Relaxed surfaces of MnB (Pnma)

Miller indices refer to the conventional cell with roughly a = 5.5 Å, b = 3.0 Å, c = 4.1 Å. A slab's termination, or an adsorbate's site, needn't be the most stable one. Unless it was free, the lattice is the bulk crystal's, which may come from another functional.

A (111) slab (20 B and 20 Mn atoms, net moment 46.1 μB), relaxed in r2SCAN:
40
Lattice="5.0607 0 0 1.7282 5.9844 0 0 0 24.8326" pbc="T T F"
B 5.125 3.735 7.261
Mn 4.142 1.837 7.523
B 2.441 0.58 7.701
Mn 1.593 2.551 7.922
Mn 3.364 4.585 8.064
B 0.79 0.58 8.284
Mn 5.786 5.315 8.412
B 4.976 3.382 8.97
B 3.308 2.8 9.334
Mn 2.424 0.849 9.806
B 2.412 5.562 9.804
Mn 4.965 1.595 10.115
Mn 1.586 3.636 10.327
B 5.842 5.646 10.576
Mn 4.106 4.376 10.655
B 3.224 2.433 11.097
B 1.584 1.838 11.538
B 5.76 4.603 12.044
Mn 2.427 5.884 11.979
Mn 3.235 0.645 12.317
Mn 4.911 2.662 12.515
B 4.113 4.689 12.789
Mn 2.386 3.408 12.853
B 1.5 1.469 13.295
B 4.922 0.874 13.736
Mn 5.768 4.916 14.178
B 4.032 3.646 14.257
Mn 3.226 5.656 14.505
Mn 3.18 1.713 14.718
Mn 5.721 2.459 15.027
B 2.4 3.73 15.029
B 4.838 0.507 15.498
B 4.897 5.909 15.862
Mn 4.088 3.977 16.42
B 2.294 2.727 16.549
Mn 1.449 4.707 16.769
Mn 1.492 0.756 16.911
B 5.704 2.727 17.132
Mn 4.003 1.471 17.31
B 4.749 5.557 17.571

A (112) slab (28 B and 28 Mn atoms, net moment 64.3 μB), relaxed in r2SCAN:
56
Lattice="6.2289 0 0 -2.8082 6.6304 0 0 0 24.5324" pbc="T T F"
Mn 0.433 0.612 7.114
Mn 1.466 5.669 7.104
B -0.18 4.241 7.423
B 4.614 1.089 7.516
B 3.606 2.504 7.481
B -0.668 5.87 7.548
Mn 1.523 3.029 7.71
Mn 3.92 4.601 7.732
Mn 2.904 0.938 8.681
Mn -0.884 2.653 8.667
B 2.206 4.574 9.036
B -1.63 6.257 8.984
B 0.831 1.411 9.105
B 3.225 3.09 9.117
Mn 5.321 0.059 9.319
Mn 0.096 5.012 9.385
Mn 1.52 3.027 10.395
Mn 3.932 4.697 10.375
B -0.21 1.692 10.548
B 0.792 6.625 10.622
B -0.588 3.439 10.73
B 1.836 5.147 10.693
Mn 1.497 0.438 10.947
Mn 3.923 2.094 10.918
Mn 5.343 0.116 11.975
Mn 0.117 5.075 11.995
B 2.206 2.034 12.241
B 4.618 3.726 12.181
B 3.232 0.552 12.291
B -1.989 5.491 12.351
Mn 2.513 4.142 12.537
Mn 0.094 2.471 12.557
Mn 1.514 0.493 13.614
Mn 3.94 2.149 13.585
B 0.793 4.07 13.839
B 3.217 5.778 13.802
B 1.837 2.592 13.91
B 5.648 0.894 13.984
Mn 1.109 6.19 14.138
Mn -1.303 4.52 14.157
Mn 2.534 4.205 15.147
Mn 0.116 2.528 15.214
B 4.607 1.175 15.428
B -0.596 6.127 15.416
B 4.259 2.96 15.548
B 0.423 4.643 15.496
Mn 2.534 1.648 15.851
Mn -2.715 6.565 15.865
Mn -1.29 4.617 16.801
Mn 1.106 6.188 16.822
B 0.823 1.497 17.016
B 3.297 3.347 16.984
B 1.831 0.083 17.052
B 2.809 4.976 17.109
Mn 5.005 1.974 17.418
Mn 1.163 3.548 17.428

A (011) slab (20 B and 20 Mn atoms, net moment 48 μB), relaxed in r2SCAN:
40
Lattice="5.0607 0 0 0 5.4821 0 0 0 25.6671" pbc="T T F"
Mn 0.802 3.68 7.154
Mn 3.333 4.544 7.154
B 1.631 0.142 7.772
B 4.162 2.599 7.772
B 2.533 2.863 8.306
B 0.003 5.36 8.306
Mn 3.285 0.986 8.89
Mn 0.755 1.755 8.89
Mn 4.164 3.712 9.577
Mn 1.634 4.511 9.577
B 4.941 0.197 10.094
B 2.411 2.544 10.094
B 0.781 2.915 10.752
B 3.311 5.308 10.752
Mn 1.573 0.967 11.324
Mn 4.103 1.774 11.324
Mn 2.433 3.699 11.941
Mn 4.963 4.524 11.941
B 3.225 0.186 12.512
B 0.695 2.555 12.512
B 4.118 2.927 13.155
B 1.587 5.296 13.155
Mn 4.911 0.958 13.726
Mn 2.38 1.783 13.726
Mn 0.71 3.709 14.343
Mn 3.24 4.515 14.343
B 1.502 0.174 14.915
B 4.032 2.567 14.915
B 2.402 2.938 15.573
B 4.932 5.285 15.573
Mn 3.179 0.971 16.091
Mn 0.649 1.77 16.091
Mn 4.058 3.728 16.777
Mn 1.527 4.496 16.777
B 4.81 0.122 17.361
B 2.28 2.619 17.361
B 0.651 2.883 17.895
B 3.182 5.34 17.895
Mn 1.48 0.939 18.513
Mn 4.011 1.803 18.513

A (301) slab (28 B and 28 Mn atoms, net moment 67.4 μB), relaxed in r2SCAN:
56
Lattice="2.9573 0 0 0 13.4846 0 0 0 25.0249" pbc="T T F"
Mn 2.218 1.442 7.159
Mn 0.739 3.759 7.235
B 2.218 12.728 7.248
B 0.739 5.966 7.603
Mn 2.218 9.044 7.576
B 2.218 6.778 7.661
B 0.739 13.44 7.68
Mn 0.739 11.324 7.788
B 2.218 3.055 8.763
Mn 2.218 5.177 8.972
Mn 0.739 7.433 9.046
B 0.739 9.618 9.129
B 2.218 10.636 9.204
Mn 0.739 1.582 9.39
Mn 2.218 12.856 9.387
B 0.739 3.735 9.523
B 2.218 6.797 10.495
Mn 2.218 8.958 10.582
Mn 0.739 11.16 10.686
B 0.739 13.388 10.823
B 2.218 0.929 10.863
Mn 2.218 3.14 10.992
Mn 0.739 5.345 11.094
B 0.739 7.521 11.231
B 2.218 10.54 12.155
Mn 0.739 1.442 12.344
Mn 2.218 12.71 12.266
B 0.739 3.649 12.487
B 2.218 4.673 12.538
Mn 2.218 6.879 12.681
Mn 0.739 9.096 12.758
B 0.739 11.267 12.87
B 2.218 0.801 13.794
Mn 2.218 2.977 13.931
Mn 0.739 5.181 14.033
B 0.739 7.393 14.162
B 2.218 8.419 14.202
Mn 2.218 10.647 14.339
Mn 0.739 12.848 14.443
B 0.739 1.525 14.53
B 2.218 4.586 15.502
Mn 2.218 6.74 15.635
Mn 0.739 8.95 15.638
B 0.739 11.17 15.821
B 2.218 12.189 15.896
Mn 2.218 0.889 15.979
Mn 0.739 3.145 16.053
B 0.739 5.267 16.262
Mn 2.218 10.482 17.237
B 2.218 8.366 17.344
B 0.739 1.544 17.364
B 2.218 2.356 17.421
Mn 0.739 12.762 17.449
Mn 2.218 4.563 17.79
B 0.739 9.079 17.777
Mn 0.739 6.88 17.866

A (320) slab (36 B and 36 Mn atoms, net moment 83.1 μB), relaxed in r2SCAN:
72
Lattice="4.1067 0 0 0 14.1041 0 0 0 24.6816" pbc="T T F"
Mn 3.656 2.076 7.169
B 3.632 14.059 7.355
B 1.623 2.597 7.665
Mn 2.541 12.172 7.66
Mn 1.564 0.531 7.84
B 2.539 10.07 7.903
B 0.461 12.795 8.102
Mn 3.619 8.192 8.218
B 3.604 6.079 8.45
Mn 0.501 10.643 8.381
B 1.591 8.812 8.646
Mn 2.527 4.215 8.757
Mn 1.546 6.653 8.932
B 2.568 2.075 9.051
B 0.449 4.843 9.221
Mn 3.614 0.245 9.479
Mn 0.531 2.695 9.496
B 3.635 12.19 9.578
B 1.583 0.854 9.965
Mn 2.551 10.361 10.026
B 2.521 8.205 10.126
Mn 1.548 12.801 10.091
B 0.476 10.974 10.502
Mn 3.601 6.377 10.578
Mn 0.505 8.811 10.639
B 3.643 4.208 10.687
B 1.574 6.986 11.054
Mn 2.563 2.395 11.167
Mn 1.55 4.82 11.187
B 2.536 0.218 11.341
B 0.475 2.993 11.639
Mn 0.509 0.823 11.828
Mn 3.602 12.502 11.753
B 3.628 10.332 11.889
B 1.575 13.104 12.244
Mn 2.56 8.509 12.301
B 2.531 6.344 12.437
Mn 1.547 10.939 12.381
B 0.479 9.116 12.793
Mn 3.598 4.521 12.854
Mn 0.505 6.946 12.928
B 3.631 2.351 13.043
B 1.57 5.126 13.341
Mn 2.557 0.524 13.495
Mn 1.543 2.948 13.514
B 2.532 12.462 13.628
B 0.464 1.135 13.994
Mn 3.602 10.637 14.042
Mn 0.506 13.07 14.104
B 3.631 8.474 14.179
Mn 2.559 6.647 14.59
B 1.585 11.242 14.555
B 2.524 4.489 14.717
Mn 1.555 9.087 14.655
B 0.472 7.258 15.104
Mn 3.575 2.649 15.186
Mn 0.493 5.099 15.203
B 3.657 0.501 15.46
B 1.539 3.269 15.631
Mn 2.561 12.795 15.75
Mn 1.58 1.128 15.925
B 2.516 10.636 16.035
B 0.503 13.369 16.232
Mn 3.606 8.805 16.301
Mn 0.488 11.256 16.464
B 3.646 6.653 16.58
Mn 2.542 4.812 16.841
B 1.568 9.378 16.779
B 2.484 2.747 17.017
Mn 1.566 7.276 17.022
B 0.475 5.389 17.327
Mn 0.451 3.268 17.513

A (101) slab (16 B and 16 Mn atoms, net moment 38.4 μB), relaxed in r2SCAN with the first 13 atoms held:
32
Lattice="2.9573 0 0 0 6.8497 0 0 0 26.6219" pbc="T T F"
B 0.739 6.683 10.823
B 2.218 0.703 11.363
B 0.739 3.83 11.586
Mn 2.218 5.39 11.759
Mn 2.218 2.568 12.564
Mn 0.739 0.431 12.908
Mn 0.739 4.459 13.713
B 2.218 6.018 13.886
B 0.739 2.296 14.11
B 2.218 3.165 14.65
B 0.739 6.292 14.873
Mn 2.218 1.002 15.046
Mn 2.218 5.03 15.851
Mn 0.739 6.364 7.164
B 2.218 1.023 7.406
B 0.739 4.23 7.646
B 2.218 4.983 7.908
B 0.739 1.435 8.115
Mn 2.218 2.914 8.429
Mn 2.218 0.061 9.311
Mn 0.739 4.81 9.645
Mn 0.739 1.988 10.402
B 2.218 3.561 10.581
Mn 0.739 2.893 16.187
Mn 0.739 0.057 17.006
B 2.218 1.609 17.173
B 0.739 4.786 17.426
B 2.218 5.616 17.975
B 0.739 1.897 18.127
Mn 2.218 3.462 18.303
Mn 2.218 0.741 19.257
Mn 0.739 5.362 19.64

A (203) slab (36 B and 36 Mn atoms, net moment 86.4 μB), relaxed in r2SCAN with the first 28 atoms held:
72
Lattice="2.9573 0 0 0 18.3831 0 0 0 25.0579" pbc="T T F"
Mn 0.739 5.957 10.526
Mn 2.218 8.121 10.57
B 0.739 0.838 10.817
Mn 0.739 3.037 10.814
B 0.739 16.277 11.058
B 2.218 4.54 11.263
B 2.218 1.597 11.504
Mn 2.218 17.781 11.507
Mn 0.739 12.696 11.751
Mn 2.218 14.861 11.795
B 0.739 7.577 12.042
Mn 0.739 9.776 12.039
B 0.739 4.634 12.283
B 2.218 11.28 12.488
Mn 2.218 6.137 12.732
B 2.218 8.336 12.729
Mn 0.739 1.053 12.976
Mn 2.218 3.217 13.019
B 0.739 14.316 13.266
Mn 0.739 16.515 13.263
B 0.739 11.373 13.507
B 2.218 18.019 13.712
Mn 2.218 12.876 13.956
B 2.218 15.075 13.953
Mn 0.739 7.792 14.2
Mn 2.218 9.956 14.244
B 0.739 2.673 14.491
Mn 0.739 4.872 14.488
Mn 0.739 1.178 7.166
B 0.739 17.379 7.22
B 0.739 14.425 7.493
B 2.218 18.057 7.634
B 2.218 2.618 7.674
Mn 2.218 15.87 7.733
Mn 0.739 10.856 7.953
Mn 2.218 13.148 8.085
Mn 0.739 7.9 8.35
B 0.739 2.888 8.455
B 0.739 5.719 8.471
B 2.218 9.442 8.827
B 2.218 6.418 8.871
Mn 2.218 4.288 9.02
Mn 0.739 17.593 9.316
Mn 2.218 1.339 9.373
B 0.739 12.505 9.571
Mn 0.739 14.68 9.626
B 0.739 9.558 9.815
B 2.218 16.193 10.034
Mn 2.218 11.066 10.258
B 2.218 13.25 10.277
B 0.739 18.11 14.736
B 2.218 6.358 14.946
Mn 2.218 1.244 15.136
B 2.218 3.423 15.19
Mn 0.739 14.568 15.425
Mn 2.218 16.71 15.458
Mn 0.739 11.611 15.722
B 0.739 9.439 15.75
B 0.739 6.463 15.937
B 2.218 13.123 16.166
Mn 2.218 7.977 16.389
B 2.218 10.162 16.436
Mn 0.739 2.789 16.669
Mn 2.218 5.07 16.814
Mn 0.739 0.076 17.036
B 0.739 16.273 17.122
B 0.739 13.242 17.154
B 2.218 1.523 17.268
B 2.218 16.953 17.546
Mn 2.218 14.784 17.629
Mn 0.739 9.618 18.029
Mn 2.218 11.879 18.046

A (203) slab (36 B and 36 Mn atoms, net moment 86.7 μB), relaxed in r2SCAN:
72
Lattice="2.9573 0 0 0 18.3831 0 0 0 25.3455" pbc="T T F"
Mn 0.739 15.833 7.156
Mn 0.739 12.821 7.424
B 0.739 10.63 7.512
B 0.739 7.679 7.783
B 2.218 11.313 7.917
B 2.218 14.374 7.901
Mn 2.218 9.122 8.025
Mn 0.739 4.108 8.234
Mn 2.218 6.405 8.373
Mn 0.739 1.152 8.648
B 0.739 17.382 8.693
B 0.739 14.445 8.912
B 2.218 2.691 9.109
B 2.218 18.092 9.272
Mn 2.218 15.94 9.368
Mn 0.739 10.855 9.604
Mn 2.218 13.013 9.625
B 0.739 5.766 9.852
Mn 0.739 7.942 9.919
B 0.739 2.807 10.098
B 2.218 9.455 10.329
Mn 2.218 4.32 10.537
B 2.218 6.511 10.559
Mn 0.739 17.581 10.826
Mn 2.218 1.361 10.857
B 0.739 12.481 11.108
Mn 0.739 14.675 11.113
B 0.739 9.543 11.363
B 2.218 16.184 11.567
Mn 2.218 11.044 11.799
B 2.218 13.242 11.795
Mn 0.739 5.957 12.022
Mn 2.218 8.127 12.089
B 0.739 0.825 12.33
Mn 0.739 3.022 12.307
B 0.739 16.281 12.596
B 2.218 4.537 12.75
B 2.218 1.609 13.015
Mn 2.218 17.796 13.039
Mn 0.739 12.691 13.257
Mn 2.218 14.86 13.324
Mn 0.739 9.774 13.547
B 0.739 7.576 13.551
B 0.739 4.634 13.778
B 2.218 11.275 13.982
Mn 2.218 6.143 14.233
B 2.218 8.337 14.237
Mn 0.739 1.073 14.489
Mn 2.218 3.236 14.52
B 0.739 14.307 14.786
Mn 0.739 16.498 14.808
B 0.739 11.363 15.016
B 2.218 18.01 15.247
Mn 2.218 12.876 15.426
B 2.218 15.052 15.493
Mn 0.739 7.805 15.72
Mn 2.218 9.963 15.742
Mn 0.739 4.878 15.978
B 0.739 2.726 16.073
B 0.739 18.127 16.237
B 2.218 6.372 16.434
Mn 2.218 1.283 16.698
B 2.218 3.435 16.652
Mn 0.739 14.413 16.973
Mn 2.218 16.71 17.111
Mn 0.739 11.696 17.321
B 0.739 6.444 17.444
B 0.739 9.504 17.428
B 2.218 13.139 17.562
B 2.218 10.188 17.834
Mn 2.218 7.997 17.921
Mn 2.218 4.984 18.189

A (103) slab (32 B and 32 Mn atoms, net moment 76.1 μB), relaxed in r2SCAN:
64
Lattice="2.9573 0 0 0 16.9513 0 0 0 24.7926" pbc="T T F"
Mn 0.739 16.048 7.134
Mn 0.739 2.129 7.356
B 2.218 14.691 7.566
B 0.739 5.685 7.729
B 2.218 0.568 7.887
Mn 2.218 4.322 8.032
B 0.739 8.587 8.08
Mn 2.218 7.027 8.288
Mn 0.739 10.745 8.426
B 2.218 9.177 8.604
Mn 0.739 13.745 8.668
B 0.739 0.461 8.887
B 2.218 12.149 9.221
B 0.739 3.384 9.324
Mn 2.218 15.881 9.337
Mn 2.218 1.831 9.665
Mn 0.739 5.49 9.88
B 2.218 3.956 10.182
Mn 0.739 8.387 10.182
B 0.739 12.066 10.185
B 2.218 6.88 10.606
Mn 2.218 10.491 10.64
B 0.739 14.996 10.623
Mn 2.218 13.434 10.952
Mn 0.739 0.198 11.112
Mn 0.739 3.099 11.486
B 2.218 15.586 11.469
B 0.739 6.747 11.639
B 2.218 1.559 11.887
Mn 2.218 5.208 12.032
B 0.739 9.662 11.98
Mn 2.218 8.128 12.385
Mn 0.739 11.808 12.407
B 2.218 10.274 12.813
Mn 0.739 14.728 12.76
B 0.739 1.425 12.906
B 2.218 13.189 13.154
B 0.739 4.35 13.324
Mn 2.218 16.837 13.307
Mn 2.218 2.787 13.68
Mn 0.739 6.502 13.84
B 2.218 4.94 14.17
Mn 0.739 9.445 14.153
B 0.739 13.056 14.186
B 2.218 7.87 14.608
Mn 2.218 11.549 14.611
B 0.739 15.98 14.61
Mn 2.218 14.446 14.913
Mn 0.739 1.154 15.128
Mn 0.739 4.055 15.455
B 2.218 16.552 15.469
B 0.739 7.787 15.572
B 2.218 2.524 15.906
Mn 2.218 6.191 16.125
B 0.739 10.759 16.189
Mn 2.218 9.191 16.367
Mn 0.739 12.909 16.505
B 2.218 11.348 16.713
Mn 0.739 15.614 16.76
B 0.739 2.416 16.905
B 2.218 14.251 17.064
B 0.739 5.245 17.227
Mn 2.218 0.856 17.437
Mn 2.218 3.888 17.659
